Relaxed structures from a DFT study of these cases:
- a 2-atom Ru cluster on bare monoclinic ZrO2(-111)
- a single Ru adatom on bare monoclinic ZrO2(-111)
- a 3-atom Ru cluster on bare monoclinic ZrO2(-111)
- a 4-atom Ru cluster on bare monoclinic ZrO2(-111)
- a 5-atom Ru cluster on bare monoclinic ZrO2(-111)
- a 6-atom Ru cluster on bare monoclinic ZrO2(-111)

They can include metastable forms and reference structures, such as a clean host or a free molecule. Learned potentials proposed many of the starting structures, and made any amorphous part.

A slab (O72Ru4Zr36, net moment 4 μB), relaxed in rev-vdW-DF2 with the first 36 atoms held:
112
Lattice="11.9703 0 0 -4.9808 11.1149 0 0 0 27.3" pbc="T T F"
O 8.003 3.232 2
O 2.352 6.937 2
O -3.298 10.642 2
O 10.682 0.442 2.446
O 5.032 4.147 2.446
O -0.619 7.852 2.446
O 4.436 0.532 2.537
O -1.214 4.237 2.537
O 5.106 7.942 2.537
O 8.232 0.659 2.926
Zr 9.528 2.347 2.899
O 2.582 4.364 2.926
Zr 3.877 6.052 2.899
O -3.069 8.069 2.926
Zr -1.773 9.757 2.899
O 1.8 2.027 3.142
O 8.12 5.732 3.142
O 2.47 9.437 3.142
Zr 3.832 2.599 3.155
Zr -1.819 6.304 3.155
Zr 4.501 10.009 3.155
Zr 6.307 0.128 3.431
Zr 0.589 0.353 3.428
Zr 0.657 3.833 3.431
Zr 6.909 4.058 3.428
Zr 6.976 7.538 3.431
Zr 1.258 7.762 3.428
O 5.876 2.143 3.948
O 0.226 5.848 3.948
O 6.546 9.553 3.948
O -0.562 2.257 4.149
O 5.758 5.962 4.149
O 0.108 9.667 4.149
O 8.593 3.098 4.498
O 2.943 6.803 4.498
O -2.708 10.508 4.498
O 3.775 2.947 5.149
O 4.431 10.375 5.14
O -1.881 6.661 5.15
O 6.698 0.222 5.521
O 1.049 3.919 5.516
O 7.359 7.598 5.524
O 0.235 0.314 5.742
O 6.572 4.014 5.744
O 0.908 7.711 5.753
Zr 5.546 2.062 6.057
Zr -0.114 5.771 6.054
Zr 6.202 9.485 6.076
O 4.255 0.474 6.231
O -1.408 4.174 6.189
O 4.921 7.867 6.247
Zr -0.277 2.293 6.306
Zr 6.043 5.996 6.308
Zr 0.403 9.715 6.324
Zr 8.616 3.61 6.521
Zr 2.95 7.309 6.522
Zr -2.694 10.992 6.52
O 4.068 5.424 6.577
O -1.545 9.124 6.623
O 9.747 1.737 6.651
Zr 8.459 0.113 6.792
Zr 2.805 3.837 6.761
Zr -2.851 7.549 6.781
O 1.791 1.881 7.08
O 8.089 5.6 7.137
O 2.436 9.302 7.099
O -3.989 9.392 7.25
O 7.298 1.991 7.329
O 1.627 5.666 7.327
O 4.601 2.978 7.692
O -1.074 6.608 7.703
O 5.166 10.322 7.66
O -0.201 2.898 8.336
O 5.987 6.333 8.382
O 0.404 10.199 8.369
O 8.924 3.663 8.681
O 3.225 7.312 8.656
O -2.329 11.081 8.694
O 8.1 0.054 8.931
O 2.482 3.746 8.882
O -3.167 7.466 8.884
O 0.105 0.216 9.277
Zr 1.538 1.806 9.318
Zr 7.686 2.091 9.41
Zr 7.773 5.579 9.411
Zr 2.003 5.736 9.411
Zr 2.047 9.254 9.432
Zr -3.608 9.507 9.447
O 6.322 8.862 9.586
Zr 4.548 3.33 9.678
Zr -1.126 6.95 9.691
O 0.895 7.529 9.715
Zr 5.121 10.692 9.725
O 5.772 1.563 9.899
Zr -1.219 3.497 9.923
O 6.591 3.928 9.851
Zr 4.985 7.212 9.899
O 0.141 5.148 10.043
Zr -0.534 11.011 10.002
O 9.517 1.714 10.324
O 3.883 5.383 10.348
O -1.541 8.96 10.277
O 3.359 1.83 10.398
O -2.348 5.414 10.409
O 3.942 9.074 10.413
O 0.248 2.347 10.89
O 6.728 6.642 10.912
O 1.02 10.101 10.883
Ru 0.322 0.331 11.413
Ru 7.07 8.687 11.514
Ru -2.584 9.615 12.042
Ru -4.352 10.261 13.354

A slab (O72Ru5Zr36, net moment 4 μB), relaxed in r2SCAN+rVV10 with the first 36 atoms held:
113
Lattice="11.9703 0 0 -4.9808 11.1149 0 0 0 27.3" pbc="T T F"
O 8.003 3.232 2
O 2.352 6.937 2
O -3.298 10.642 2
O 10.682 0.442 2.446
O 5.032 4.147 2.446
O -0.619 7.852 2.446
O 4.436 0.532 2.537
O -1.214 4.237 2.537
O 5.106 7.942 2.537
O 8.232 0.659 2.926
Zr 9.528 2.347 2.899
O 2.582 4.364 2.926
Zr 3.877 6.052 2.899
O -3.069 8.069 2.926
Zr -1.773 9.757 2.899
O 1.8 2.027 3.142
O 8.12 5.732 3.142
O 2.47 9.437 3.142
Zr 3.832 2.599 3.155
Zr -1.819 6.304 3.155
Zr 4.501 10.009 3.155
Zr 6.307 0.128 3.431
Zr 0.589 0.353 3.428
Zr 0.657 3.833 3.431
Zr 6.909 4.058 3.428
Zr 6.976 7.538 3.431
Zr 1.258 7.762 3.428
O 5.876 2.143 3.948
O 0.226 5.848 3.948
O 6.546 9.553 3.948
O -0.562 2.257 4.149
O 5.758 5.962 4.149
O 0.108 9.667 4.149
O 8.593 3.098 4.498
O 2.943 6.803 4.498
O -2.708 10.508 4.498
O 3.786 2.958 5.138
O -1.879 6.67 5.126
O 4.436 10.376 5.139
O 6.702 0.225 5.517
O 1.047 3.917 5.508
O 7.359 7.605 5.513
O 0.235 0.314 5.736
O 6.566 4.007 5.731
O 0.914 7.723 5.744
Zr -0.113 5.779 6.043
Zr 5.55 2.063 6.051
Zr 6.215 9.485 6.069
O 4.246 0.481 6.194
O -1.402 4.164 6.17
O 4.93 7.875 6.23
Zr -0.283 2.296 6.293
Zr 6.045 5.995 6.289
Zr 0.398 9.724 6.311
Zr 8.624 3.616 6.505
Zr 2.964 7.319 6.508
Zr -2.696 11.002 6.511
O 9.741 1.739 6.645
O 4.083 5.428 6.587
O -1.537 9.141 6.636
Zr 2.806 3.843 6.73
Zr 8.46 0.119 6.779
Zr -2.843 7.55 6.759
O 1.779 1.897 7.055
O 8.076 5.591 7.09
O 2.447 9.3 7.096
O 7.308 2.001 7.321
O 1.65 5.685 7.287
O -3.989 9.396 7.255
O -1.126 6.569 7.625
O 4.589 2.957 7.677
O 5.188 10.346 7.655
O -0.216 2.857 8.333
O 0.508 10.351 8.309
O 6.026 6.394 8.355
O 3.268 7.337 8.64
O 2.599 0.017 8.659
O 8.932 3.709 8.681
O 2.474 3.763 8.836
O -3.184 7.419 8.839
O 8.111 0.062 8.919
Zr 1.511 1.841 9.289
O 0.129 0.216 9.387
Zr 7.692 2.1 9.386
Zr 7.758 5.578 9.36
Zr 2.038 5.752 9.359
Zr 2.045 9.263 9.385
Zr -3.597 9.453 9.466
Zr 4.547 3.368 9.646
O 0.936 7.537 9.571
O 6.576 3.922 9.734
Zr -1.076 6.947 9.653
O 6.329 8.907 9.699
Zr 5.118 10.672 9.697
O -1.41 9.033 9.792
O 5.801 1.574 9.947
Zr -1.214 3.515 9.925
O 0.137 5.168 9.939
Zr 5.046 7.279 9.879
Zr -0.581 11.098 9.882
O 9.54 1.718 10.297
O 3.347 1.866 10.342
O 3.901 5.378 10.285
O 3.899 9.114 10.4
O -2.385 5.354 10.567
O 0.279 2.51 10.907
O 6.665 6.517 10.874
O 0.845 9.954 10.889
Ru 0.292 0.516 11.406
Ru 7.77 8.224 11.78
Ru -0.994 9.001 11.758
Ru -2.337 6.979 11.997
Ru -2.985 10.255 12.029

A slab (O72Ru5Zr36, net moment 4 μB), relaxed in r2SCAN+rVV10 with the first 36 atoms held:
113
Lattice="11.9703 0 0 -4.9808 11.1149 0 0 0 27.3" pbc="T T F"
O 8.003 3.232 2
O 2.352 6.937 2
O -3.298 10.642 2
O 10.682 0.442 2.446
O 5.032 4.147 2.446
O -0.619 7.852 2.446
O 4.436 0.532 2.537
O -1.214 4.237 2.537
O 5.106 7.942 2.537
O 8.232 0.659 2.926
Zr 9.528 2.347 2.899
O 2.582 4.364 2.926
Zr 3.877 6.052 2.899
O -3.069 8.069 2.926
Zr -1.773 9.757 2.899
O 1.8 2.027 3.142
O 8.12 5.732 3.142
O 2.47 9.437 3.142
Zr 3.832 2.599 3.155
Zr -1.819 6.304 3.155
Zr 4.501 10.009 3.155
Zr 6.307 0.128 3.431
Zr 0.589 0.353 3.428
Zr 0.657 3.833 3.431
Zr 6.909 4.058 3.428
Zr 6.976 7.538 3.431
Zr 1.258 7.762 3.428
O 5.876 2.143 3.948
O 0.226 5.848 3.948
O 6.546 9.553 3.948
O -0.562 2.257 4.149
O 5.758 5.962 4.149
O 0.108 9.667 4.149
O 8.593 3.098 4.498
O 2.943 6.803 4.498
O -2.708 10.508 4.498
O 3.783 2.96 5.146
O -1.901 6.658 5.107
O 4.441 10.353 5.146
O 6.703 0.217 5.52
O 1.038 3.878 5.515
O 7.346 7.631 5.501
O 0.255 0.313 5.733
O 6.566 4.002 5.739
O 0.911 7.732 5.727
Zr 6.206 9.479 6.047
Zr 5.544 2.076 6.057
Zr -0.109 5.775 6.066
O 4.258 0.478 6.177
Zr -0.276 2.286 6.304
O -1.389 4.159 6.256
Zr 6.054 5.995 6.298
O 4.937 7.882 6.267
Zr 0.396 9.699 6.293
Zr 8.618 3.611 6.518
Zr 2.963 7.279 6.52
Zr -2.667 11.024 6.489
O 9.715 1.726 6.567
O 4.121 5.415 6.589
O -1.557 9.17 6.619
Zr -2.857 7.542 6.723
Zr 8.455 0.139 6.759
Zr 2.809 3.858 6.767
O 1.805 1.896 7.096
O 8.086 5.6 7.07
O 2.47 9.283 7.08
O 1.689 5.684 7.189
O 7.302 1.99 7.329
O -3.999 9.408 7.291
O -1.171 6.708 7.531
O 4.584 2.925 7.704
O 5.267 10.403 7.67
O 0.48 10.319 8.317
O -0.303 2.531 8.371
O 6.044 6.424 8.361
O 8.92 3.673 8.698
O 3.258 7.293 8.698
O -2.37 11.076 8.651
O 8.125 0.033 8.87
O 2.481 3.77 8.877
O -3.221 7.444 8.866
O -0.102 5.13 9.19
O 0.757 7.644 9.192
Zr 1.503 1.79 9.296
Zr 2.2 9.182 9.29
Zr 7.692 2.044 9.407
Zr 7.719 5.552 9.412
Zr 1.853 5.763 9.447
Zr -3.633 9.487 9.361
Zr -1.197 7.059 9.572
Zr 4.531 3.281 9.69
O 6.556 3.837 9.699
Zr 5.212 10.731 9.65
O 0.284 0.167 9.796
O 6.427 8.935 9.831
Zr -1.218 3.575 9.876
Zr 5.112 7.256 9.943
Zr -0.509 10.914 9.902
O 5.817 1.459 10.025
O -1.778 9.121 10.235
O 9.559 1.653 10.293
O 4.022 9.188 10.341
O 3.338 1.716 10.36
O 4.05 5.296 10.405
O -2.33 5.45 10.538
O 6.684 6.399 10.843
O 0.472 2.744 10.865
O 0.926 9.724 10.866
Ru 0.897 7.661 11.463
Ru 2.66 5.935 11.913
Ru 0.939 4.33 11.975
Ru -0.729 5.854 11.993
Ru 1.006 6.62 13.58

A slab (O72Ru5Zr36, net moment 6 μB), relaxed in r2SCAN+rVV10 with the first 36 atoms held:
113
Lattice="11.9703 0 0 -4.9808 11.1149 0 0 0 27.3" pbc="T T F"
O 8.003 3.232 2
O 2.352 6.937 2
O -3.298 10.642 2
O 10.682 0.442 2.446
O 5.032 4.147 2.446
O -0.619 7.852 2.446
O 4.436 0.532 2.537
O -1.214 4.237 2.537
O 5.106 7.942 2.537
O 8.232 0.659 2.926
Zr 9.528 2.347 2.899
O 2.582 4.364 2.926
Zr 3.877 6.052 2.899
O -3.069 8.069 2.926
Zr -1.773 9.757 2.899
O 1.8 2.027 3.142
O 8.12 5.732 3.142
O 2.47 9.437 3.142
Zr 3.832 2.599 3.155
Zr -1.819 6.304 3.155
Zr 4.501 10.009 3.155
Zr 6.307 0.128 3.431
Zr 0.589 0.353 3.428
Zr 0.657 3.833 3.431
Zr 6.909 4.058 3.428
Zr 6.976 7.538 3.431
Zr 1.258 7.762 3.428
O 5.876 2.143 3.948
O 0.226 5.848 3.948
O 6.546 9.553 3.948
O -0.562 2.257 4.149
O 5.758 5.962 4.149
O 0.108 9.667 4.149
O 8.593 3.098 4.498
O 2.943 6.803 4.498
O -2.708 10.508 4.498
O 3.75 2.951 5.111
O -1.877 6.645 5.145
O 4.452 10.374 5.146
O 6.688 0.175 5.517
O 1.028 3.925 5.501
O 7.372 7.625 5.519
O 0.247 0.298 5.738
O 6.564 4.026 5.728
O 0.925 7.721 5.733
Zr -0.112 5.771 6.047
Zr 5.54 2.071 6.073
Zr 6.21 9.487 6.057
O 4.926 7.888 6.173
O 4.262 0.455 6.259
Zr -0.265 2.291 6.295
O -1.384 4.176 6.267
Zr 6.045 5.994 6.29
Zr 0.395 9.695 6.301
Zr 8.613 3.57 6.523
Zr 2.983 7.318 6.487
Zr -2.684 11.02 6.516
O 9.772 1.711 6.589
O 4.092 5.466 6.611
O -1.586 9.135 6.559
Zr 2.798 3.834 6.73
Zr 8.457 0.154 6.771
Zr -2.844 7.55 6.752
O 1.767 1.894 7.073
O 8.123 5.575 7.081
O 2.476 9.306 7.092
O 7.34 1.98 7.194
O 1.652 5.696 7.292
O -4 9.398 7.325
O 4.489 3.017 7.543
O -1.051 6.699 7.668
O 5.249 10.335 7.703
O 6.13 6.612 8.309
O -0.274 2.726 8.356
O 0.364 9.925 8.367
O 3.275 7.367 8.644
O 8.901 3.586 8.712
O -2.38 11.074 8.69
O 8.121 0.06 8.881
O 2.433 3.732 8.877
O -3.175 7.444 8.863
O 5.544 1.418 9.177
O 6.414 3.94 9.239
Zr 7.857 5.494 9.284
Zr 2.173 9.192 9.293
Zr 1.396 1.841 9.412
Zr 2.019 5.778 9.361
Zr -3.611 9.453 9.402
Zr 7.495 2.051 9.468
Zr 4.449 3.339 9.6
Zr -1.104 7.029 9.647
O 0.236 0.129 9.688
Zr 5.2 10.685 9.692
O 0.106 5.226 9.826
O 0.955 7.571 9.798
Zr -1.203 3.555 9.932
Zr 5.137 7.21 9.896
Zr -0.552 10.974 9.865
O 6.485 8.87 10.018
O 3.872 5.42 10.232
O -2.297 5.489 10.336
O -1.743 9.058 10.287
O 9.719 1.569 10.396
O 4.005 9.114 10.357
O 3.301 1.716 10.537
O 0.359 2.692 10.839
O 6.586 6.045 10.852
O 1.126 10.132 10.864
Ru 6.524 3.987 11.443
Ru 8.345 2.067 11.931
Ru 6.554 0.599 11.972
Ru 4.863 2.105 11.999
Ru 6.68 2.966 13.524

A slab (O72Ru5Zr36, net moment 4 μB), relaxed in PBEsol with the first 36 atoms held:
113
Lattice="11.9703 0 0 -4.9808 11.1149 0 0 0 27.3" pbc="T T F"
O 8.003 3.232 2
O 2.352 6.937 2
O -3.298 10.642 2
O 10.682 0.442 2.446
O 5.032 4.147 2.446
O -0.619 7.852 2.446
O 4.436 0.532 2.537
O -1.214 4.237 2.537
O 5.106 7.942 2.537
O 8.232 0.659 2.926
Zr 9.528 2.347 2.899
O 2.582 4.364 2.926
Zr 3.877 6.052 2.899
O -3.069 8.069 2.926
Zr -1.773 9.757 2.899
O 1.8 2.027 3.142
O 8.12 5.732 3.142
O 2.47 9.437 3.142
Zr 3.832 2.599 3.155
Zr -1.819 6.304 3.155
Zr 4.501 10.009 3.155
Zr 6.307 0.128 3.431
Zr 0.589 0.353 3.428
Zr 0.657 3.833 3.431
Zr 6.909 4.058 3.428
Zr 6.976 7.538 3.431
Zr 1.258 7.762 3.428
O 5.876 2.143 3.948
O 0.226 5.848 3.948
O 6.546 9.553 3.948
O -0.562 2.257 4.149
O 5.758 5.962 4.149
O 0.108 9.667 4.149
O 8.593 3.098 4.498
O 2.943 6.803 4.498
O -2.708 10.508 4.498
O 3.784 2.951 5.132
O -1.883 6.657 5.118
O 4.432 10.37 5.133
O 6.698 0.224 5.51
O 1.042 3.916 5.501
O 7.353 7.602 5.505
O 0.233 0.313 5.723
O 6.567 4.005 5.721
O 0.916 7.723 5.733
Zr 5.546 2.056 6.036
Zr -0.117 5.771 6.028
Zr 6.208 9.478 6.053
O 4.244 0.479 6.189
O -1.404 4.16 6.17
O 4.925 7.872 6.221
Zr -0.282 2.296 6.281
Zr 6.047 5.995 6.279
Zr 0.399 9.725 6.301
Zr 8.618 3.614 6.499
Zr 2.958 7.317 6.501
Zr -2.704 10.999 6.5
O 9.739 1.738 6.635
O 4.083 5.427 6.579
O -1.539 9.141 6.618
Zr 2.807 3.845 6.721
Zr -2.842 7.553 6.744
Zr 8.46 0.122 6.773
O 1.772 1.894 7.04
O 8.069 5.587 7.081
O 2.439 9.298 7.088
O -3.991 9.394 7.231
O 7.31 2.001 7.305
O 1.652 5.681 7.269
O -1.128 6.574 7.598
O 5.185 10.346 7.638
O 4.586 2.961 7.653
O -0.221 2.845 8.321
O 6.026 6.407 8.339
O 0.504 10.347 8.298
O 2.595 0.013 8.64
O 3.26 7.335 8.627
O 8.928 3.714 8.675
O 2.469 3.755 8.816
O -3.185 7.416 8.808
O 8.103 0.061 8.901
Zr 1.508 1.832 9.264
Zr 7.755 5.581 9.342
Zr 2.039 5.745 9.335
O 0.124 0.201 9.354
Zr 7.689 2.102 9.364
Zr 2.036 9.253 9.363
Zr -3.602 9.448 9.43
Zr 4.543 3.361 9.615
Zr -1.074 6.934 9.622
O 0.936 7.525 9.557
O 6.57 3.921 9.702
O 6.326 8.902 9.694
O -1.414 9.028 9.746
Zr 5.109 10.668 9.674
O 5.799 1.572 9.926
Zr -1.216 3.507 9.906
O 0.138 5.156 9.911
Zr 5.04 7.278 9.859
Zr -0.588 11.096 9.861
O 3.902 5.369 10.248
O 9.534 1.713 10.266
O 3.347 1.86 10.308
O 3.893 9.114 10.366
O -2.382 5.358 10.55
O 0.268 2.491 10.892
O 6.654 6.511 10.855
O 0.818 9.925 10.87
Ru 0.292 0.512 11.352
Ru 7.749 8.218 11.705
Ru -1.023 8.99 11.693
Ru -2.351 6.989 11.93
Ru -2.999 10.24 11.975

A slab (O72Ru5Zr36, net moment 2 μB), relaxed in rev-vdW-DF2 with the first 36 atoms held:
113
Lattice="11.9703 0 0 -4.9808 11.1149 0 0 0 27.3" pbc="T T F"
O 8.003 3.232 2
O 2.352 6.937 2
O -3.298 10.642 2
O 10.682 0.442 2.446
O 5.032 4.147 2.446
O -0.619 7.852 2.446
O 4.436 0.532 2.537
O -1.214 4.237 2.537
O 5.106 7.942 2.537
O 8.232 0.659 2.926
Zr 9.528 2.347 2.899
O 2.582 4.364 2.926
Zr 3.877 6.052 2.899
O -3.069 8.069 2.926
Zr -1.773 9.757 2.899
O 1.8 2.027 3.142
O 8.12 5.732 3.142
O 2.47 9.437 3.142
Zr 3.832 2.599 3.155
Zr -1.819 6.304 3.155
Zr 4.501 10.009 3.155
Zr 6.307 0.128 3.431
Zr 0.589 0.353 3.428
Zr 0.657 3.833 3.431
Zr 6.909 4.058 3.428
Zr 6.976 7.538 3.431
Zr 1.258 7.762 3.428
O 5.876 2.143 3.948
O 0.226 5.848 3.948
O 6.546 9.553 3.948
O -0.562 2.257 4.149
O 5.758 5.962 4.149
O 0.108 9.667 4.149
O 8.593 3.098 4.498
O 2.943 6.803 4.498
O -2.708 10.508 4.498
O 3.781 2.956 5.148
O -1.884 6.671 5.133
O 4.431 10.377 5.148
O 6.704 0.228 5.525
O 1.051 3.917 5.516
O 7.361 7.607 5.52
O 0.233 0.311 5.748
O 6.563 4.005 5.742
O 0.911 7.721 5.756
Zr -0.115 5.776 6.048
Zr 5.546 2.061 6.059
Zr 6.211 9.483 6.078
O 4.24 0.478 6.207
O -1.405 4.161 6.178
O 4.923 7.872 6.237
Zr -0.28 2.298 6.305
Zr 6.046 5.998 6.302
Zr 0.402 9.728 6.327
Zr 8.618 3.611 6.518
Zr 2.957 7.314 6.524
Zr -2.703 10.991 6.528
O 4.083 5.424 6.603
O 9.741 1.737 6.66
O -1.536 9.134 6.654
Zr 8.46 0.115 6.8
Zr 2.806 3.837 6.752
Zr -2.846 7.546 6.776
O 1.777 1.89 7.076
O 8.073 5.591 7.107
O 2.444 9.299 7.114
O 7.303 1.999 7.344
O 1.645 5.678 7.31
O -3.997 9.388 7.282
O -1.13 6.554 7.64
O 4.589 2.949 7.702
O 5.188 10.339 7.677
O 0.501 10.351 8.336
O -0.223 2.851 8.359
O 6.023 6.398 8.381
O 2.598 0.002 8.689
O 8.934 3.716 8.707
O 3.273 7.335 8.662
O 8.107 0.06 8.947
O 2.471 3.756 8.866
O -3.181 7.418 8.871
Zr 1.506 1.83 9.319
O 0.123 0.206 9.413
Zr 7.688 2.1 9.416
Zr 7.754 5.577 9.387
Zr 2.039 5.748 9.389
Zr 2.04 9.264 9.421
Zr -3.609 9.441 9.508
O 0.932 7.533 9.587
Zr 4.54 3.36 9.679
Zr -1.075 6.935 9.67
O 6.323 8.902 9.728
Zr 5.112 10.669 9.732
O 6.568 3.923 9.764
O -1.403 9.024 9.846
Zr 5.041 7.277 9.92
Zr -0.586 11.09 9.925
O 5.799 1.57 9.991
Zr -1.217 3.505 9.963
O 0.137 5.165 9.982
O 9.529 1.718 10.339
O 3.897 5.373 10.328
O 3.34 1.857 10.388
O 3.895 9.109 10.448
O -2.393 5.349 10.617
O 6.674 6.513 10.919
O 0.85 9.952 10.933
O 0.274 2.503 10.952
Ru 0.307 0.506 11.446
Ru -1.022 8.959 11.819
Ru 7.785 8.172 11.871
Ru -2.299 6.944 12.026
Ru -2.974 10.227 12.071

A slab (O72Ru5Zr36, net moment 4 μB), relaxed in PBEsol with the first 36 atoms held:
113
Lattice="11.9703 0 0 -4.9808 11.1149 0 0 0 27.3" pbc="T T F"
O 8.003 3.232 2
O 2.352 6.937 2
O -3.298 10.642 2
O 10.682 0.442 2.446
O 5.032 4.147 2.446
O -0.619 7.852 2.446
O 4.436 0.532 2.537
O -1.214 4.237 2.537
O 5.106 7.942 2.537
O 8.232 0.659 2.926
Zr 9.528 2.347 2.899
O 2.582 4.364 2.926
Zr 3.877 6.052 2.899
O -3.069 8.069 2.926
Zr -1.773 9.757 2.899
O 1.8 2.027 3.142
O 8.12 5.732 3.142
O 2.47 9.437 3.142
Zr 3.832 2.599 3.155
Zr -1.819 6.304 3.155
Zr 4.501 10.009 3.155
Zr 6.307 0.128 3.431
Zr 0.589 0.353 3.428
Zr 0.657 3.833 3.431
Zr 6.909 4.058 3.428
Zr 6.976 7.538 3.431
Zr 1.258 7.762 3.428
O 5.876 2.143 3.948
O 0.226 5.848 3.948
O 6.546 9.553 3.948
O -0.562 2.257 4.149
O 5.758 5.962 4.149
O 0.108 9.667 4.149
O 8.593 3.098 4.498
O 2.943 6.803 4.498
O -2.708 10.508 4.498
O 3.782 2.951 5.14
O -1.905 6.65 5.101
O 4.44 10.349 5.139
O 6.699 0.216 5.513
O 1.034 3.876 5.507
O 7.341 7.63 5.494
O 0.256 0.313 5.723
O 6.568 4.001 5.729
O 0.911 7.731 5.715
Zr 5.541 2.07 6.043
Zr -0.115 5.767 6.05
Zr 6.2 9.472 6.032
O 4.257 0.475 6.178
O -1.393 4.156 6.245
Zr -0.274 2.288 6.294
Zr 6.054 5.996 6.287
O 4.934 7.879 6.257
Zr 0.397 9.699 6.28
Zr 8.612 3.61 6.511
Zr 2.958 7.278 6.508
Zr -2.672 11.021 6.48
O 9.716 1.727 6.564
O 4.12 5.415 6.571
O -1.559 9.171 6.605
Zr -2.86 7.547 6.713
Zr 8.455 0.143 6.752
Zr 2.811 3.861 6.756
O 1.802 1.893 7.083
O 8.079 5.6 7.06
O 2.465 9.282 7.066
O 1.69 5.68 7.163
O 7.305 1.989 7.314
O -4 9.408 7.273
O -1.175 6.713 7.507
O 5.261 10.404 7.648
O 4.585 2.933 7.681
O 6.032 6.418 8.348
O 0.479 10.306 8.305
O -0.297 2.545 8.357
O -2.374 11.073 8.636
O 8.915 3.679 8.691
O 3.251 7.286 8.674
O -3.231 7.442 8.843
O 8.117 0.027 8.851
O 2.481 3.767 8.852
O -0.114 5.133 9.147
O 0.75 7.64 9.17
Zr 1.503 1.786 9.27
Zr 2.199 9.168 9.267
Zr -3.639 9.488 9.336
Zr 7.695 2.044 9.385
Zr 7.706 5.549 9.389
Zr 1.839 5.763 9.407
Zr -1.21 7.065 9.54
Zr 5.206 10.726 9.62
Zr 4.529 3.272 9.662
O 6.551 3.828 9.681
O 0.277 0.168 9.759
O 6.424 8.937 9.82
Zr -1.213 3.582 9.858
Zr 5.103 7.254 9.929
Zr -0.512 10.905 9.877
O 5.817 1.448 9.999
O -1.786 9.119 10.202
O 9.562 1.648 10.253
O 3.342 1.709 10.323
O 4.021 9.185 10.303
O 4.045 5.281 10.39
O -2.329 5.461 10.519
O 0.48 2.74 10.849
O 6.674 6.394 10.817
O 0.908 9.689 10.851
Ru 0.888 7.657 11.426
Ru 2.648 5.952 11.84
Ru 0.938 4.335 11.926
Ru -0.731 5.855 11.925
Ru 0.985 6.57 13.509

A slab (O72Ru5Zr36, net moment 4 μB), relaxed in rev-vdW-DF2 with the first 36 atoms held:
113
Lattice="11.9703 0 0 -4.9808 11.1149 0 0 0 27.3" pbc="T T F"
O 8.003 3.232 2
O 2.352 6.937 2
O -3.298 10.642 2
O 10.682 0.442 2.446
O 5.032 4.147 2.446
O -0.619 7.852 2.446
O 4.436 0.532 2.537
O -1.214 4.237 2.537
O 5.106 7.942 2.537
O 8.232 0.659 2.926
Zr 9.528 2.347 2.899
O 2.582 4.364 2.926
Zr 3.877 6.052 2.899
O -3.069 8.069 2.926
Zr -1.773 9.757 2.899
O 1.8 2.027 3.142
O 8.12 5.732 3.142
O 2.47 9.437 3.142
Zr 3.832 2.599 3.155
Zr -1.819 6.304 3.155
Zr 4.501 10.009 3.155
Zr 6.307 0.128 3.431
Zr 0.589 0.353 3.428
Zr 0.657 3.833 3.431
Zr 6.909 4.058 3.428
Zr 6.976 7.538 3.431
Zr 1.258 7.762 3.428
O 5.876 2.143 3.948
O 0.226 5.848 3.948
O 6.546 9.553 3.948
O -0.562 2.257 4.149
O 5.758 5.962 4.149
O 0.108 9.667 4.149
O 8.593 3.098 4.498
O 2.943 6.803 4.498
O -2.708 10.508 4.498
O -1.905 6.658 5.116
O 3.778 2.957 5.156
O 4.436 10.35 5.156
O 6.705 0.218 5.529
O 1.04 3.879 5.523
O 7.348 7.632 5.509
O 0.252 0.31 5.745
O 0.909 7.729 5.738
O 6.563 3.999 5.751
Zr 5.541 2.074 6.066
Zr -0.113 5.773 6.071
Zr 6.202 9.476 6.055
O 4.253 0.474 6.192
Zr -0.275 2.288 6.319
O -1.394 4.156 6.266
Zr 6.055 5.998 6.314
O 4.932 7.878 6.282
Zr 0.398 9.701 6.306
Zr 8.61 3.603 6.533
Zr 2.955 7.272 6.534
Zr -2.675 11.016 6.502
O 9.714 1.722 6.58
O 4.118 5.41 6.599
O -1.558 9.164 6.63
Zr -2.858 7.535 6.745
Zr 8.453 0.133 6.781
Zr 2.806 3.852 6.789
O 1.801 1.891 7.114
O 8.082 5.597 7.088
O 2.466 9.279 7.1
O 1.681 5.677 7.212
O -4.006 9.401 7.314
O 7.297 1.983 7.354
O -1.171 6.696 7.555
O 4.584 2.919 7.727
O 5.267 10.395 7.695
O 0.47 10.306 8.346
O -0.309 2.529 8.398
O 6.031 6.412 8.393
O 8.921 3.67 8.724
O 3.257 7.288 8.72
O -2.372 11.07 8.673
O 8.12 0.023 8.9
O 2.475 3.762 8.907
O -3.226 7.435 8.896
O -0.105 5.123 9.236
O 0.749 7.637 9.228
Zr 1.498 1.782 9.326
Zr 2.195 9.171 9.322
Zr 7.691 2.038 9.44
Zr 7.709 5.545 9.447
Zr -3.639 9.481 9.392
Zr 1.85 5.761 9.479
Zr -1.206 7.048 9.608
Zr 4.525 3.267 9.721
O 6.55 3.827 9.736
Zr 5.205 10.72 9.684
O 0.277 0.162 9.834
Zr -1.224 3.566 9.921
O 6.421 8.925 9.87
Zr -0.519 10.903 9.94
Zr 5.099 7.244 9.991
O 5.815 1.445 10.064
O 9.553 1.646 10.338
O -1.789 9.115 10.28
O 3.332 1.702 10.402
O 4.046 5.275 10.447
O 4.013 9.181 10.389
O -2.338 5.438 10.587
O 0.477 2.737 10.912
O 6.682 6.39 10.889
O 0.921 9.708 10.916
Ru 0.888 7.663 11.526
Ru 2.652 5.946 11.947
Ru 0.934 4.32 12.038
Ru -0.747 5.857 12.042
Ru 0.987 6.598 13.638
